Relaxed crystal structures

NdNi2P2 (I4/mmm), relaxed in r2SCAN:
{"group": "I4/mmm", "cell": {"a": 3.943, "c": 9.509}, "sites": [["Nd", "2a", 0, 0, 0], ["Ni", "4d", 0, 0.5, 0.25], ["P", "4e", 0, 0, 0.3697]]}

DyNi2Sb2 (P4/nmm), relaxed in r2SCAN:
{"group": "P4/nmm", "origin": 2, "cell": {"a": 4.378, "c": 9.97}, "sites": [["Dy", "2c", 0.25, 0.25, 0.232], ["Ni", "2a", 0.75, 0.25, 0], ["Ni", "2c", 0.25, 0.25, 0.6268], ["Sb", "2b", 0.75, 0.25, 0.5], ["Sb", "2c", 0.25, 0.25, 0.8725]]}

TbNi2As2 (Pnma), no spin, relaxed in r2SCAN:
{"group": "Pnma", "cell": {"a": 8.718, "b": 3.911, "c": 9.847}, "sites": [["Tb", "4c", 0.2506, 0.75, 0.332], ["Ni", "4c", 0.0342, 0.25, 0.108], ["Ni", "4c", 0.4218, 0.75, 0.047], ["As", "4c", 0.4715, 0.25, 0.1696], ["As", "4c", 0.1598, 0.75, 0.0516]]}

NdNi2As2 (Pnma), no spin, relaxed in r2SCAN:
{"group": "Pnma", "cell": {"a": 8.542, "b": 4.007, "c": 10.153}, "sites": [["Nd", "4c", 0.257, 0.75, 0.3322], ["Ni", "4c", 0.0393, 0.25, 0.1227], ["Ni", "4c", 0.4172, 0.75, 0.0458], ["As", "4c", 0.4692, 0.25, 0.1613], ["As", "4c", 0.1451, 0.75, 0.0511]]}

TbNi2As2 (Pnma), relaxed in r2SCAN:
{"group": "Pnma", "cell": {"a": 8.725, "b": 3.909, "c": 9.844}, "sites": [["Tb", "4c", 0.2504, 0.75, 0.3316], ["Ni", "4c", 0.0344, 0.25, 0.1075], ["Ni", "4c", 0.422, 0.75, 0.047], ["As", "4c", 0.4715, 0.25, 0.1698], ["As", "4c", 0.1602, 0.75, 0.0511]]}

NdNi2Sb2 (Pnma), no spin, relaxed in r2SCAN:
{"group": "Pnma", "cell": {"a": 8.161, "b": 4.406, "c": 10.986}, "sites": [["Nd", "4c", 0.245, 0.75, 0.3351], ["Ni", "4c", 0.0868, 0.25, 0.1442], ["Ni", "4c", 0.4272, 0.75, 0.0405], ["Sb", "4c", 0.4253, 0.25, 0.1595], ["Sb", "4c", 0.1242, 0.75, 0.0396]]}

NdNi2Sb2 (Pnma), relaxed in r2SCAN:
{"group": "Pnma", "cell": {"a": 8.163, "b": 4.409, "c": 10.989}, "sites": [["Nd", "4c", 0.2449, 0.75, 0.3351], ["Ni", "4c", 0.0867, 0.25, 0.1442], ["Ni", "4c", 0.4271, 0.75, 0.0404], ["Sb", "4c", 0.4252, 0.25, 0.1594], ["Sb", "4c", 0.1241, 0.75, 0.0397]]}

TmNi2P2 (Pnma), relaxed in r2SCAN:
{"group": "Pnma", "cell": {"a": 8.484, "b": 3.72, "c": 9.358}, "sites": [["Tm", "4c", 0.2483, 0.75, 0.3287], ["Ni", "4c", 0.0347, 0.25, 0.1069], ["Ni", "4c", 0.4169, 0.75, 0.0478], ["P", "4c", 0.4739, 0.25, 0.1695], ["P", "4c", 0.1612, 0.75, 0.0482]]}

NdNi2As2 (P4/nmm), relaxed in PBEsol:
{"group": "P4/nmm", "origin": 2, "cell": {"a": 4.15, "c": 9.359}, "sites": [["Nd", "2c", 0.25, 0.25, 0.2478], ["Ni", "2a", 0.75, 0.25, 0], ["Ni", "2c", 0.25, 0.25, 0.6196], ["As", "2b", 0.75, 0.25, 0.5], ["As", "2c", 0.25, 0.25, 0.8715]]}

NdNi2As2 (Pnma), relaxed in PBEsol:
{"group": "Pnma", "cell": {"a": 8.235, "b": 4.016, "c": 10.164}, "sites": [["Nd", "4c", 0.2581, 0.75, 0.3328], ["Ni", "4c", 0.0495, 0.25, 0.1297], ["Ni", "4c", 0.4171, 0.75, 0.0444], ["As", "4c", 0.4598, 0.25, 0.1597], ["As", "4c", 0.1376, 0.75, 0.0486]]}

YNi2P2 (P4/nmm), relaxed in PBEsol:
{"group": "P4/nmm", "origin": 2, "cell": {"a": 3.929, "c": 8.982}, "sites": [["Y", "2c", 0.25, 0.25, 0.2519], ["Ni", "2a", 0.75, 0.25, 0], ["Ni", "2c", 0.25, 0.25, 0.6185], ["P", "2b", 0.75, 0.25, 0.5], ["P", "2c", 0.25, 0.25, 0.8694]]}
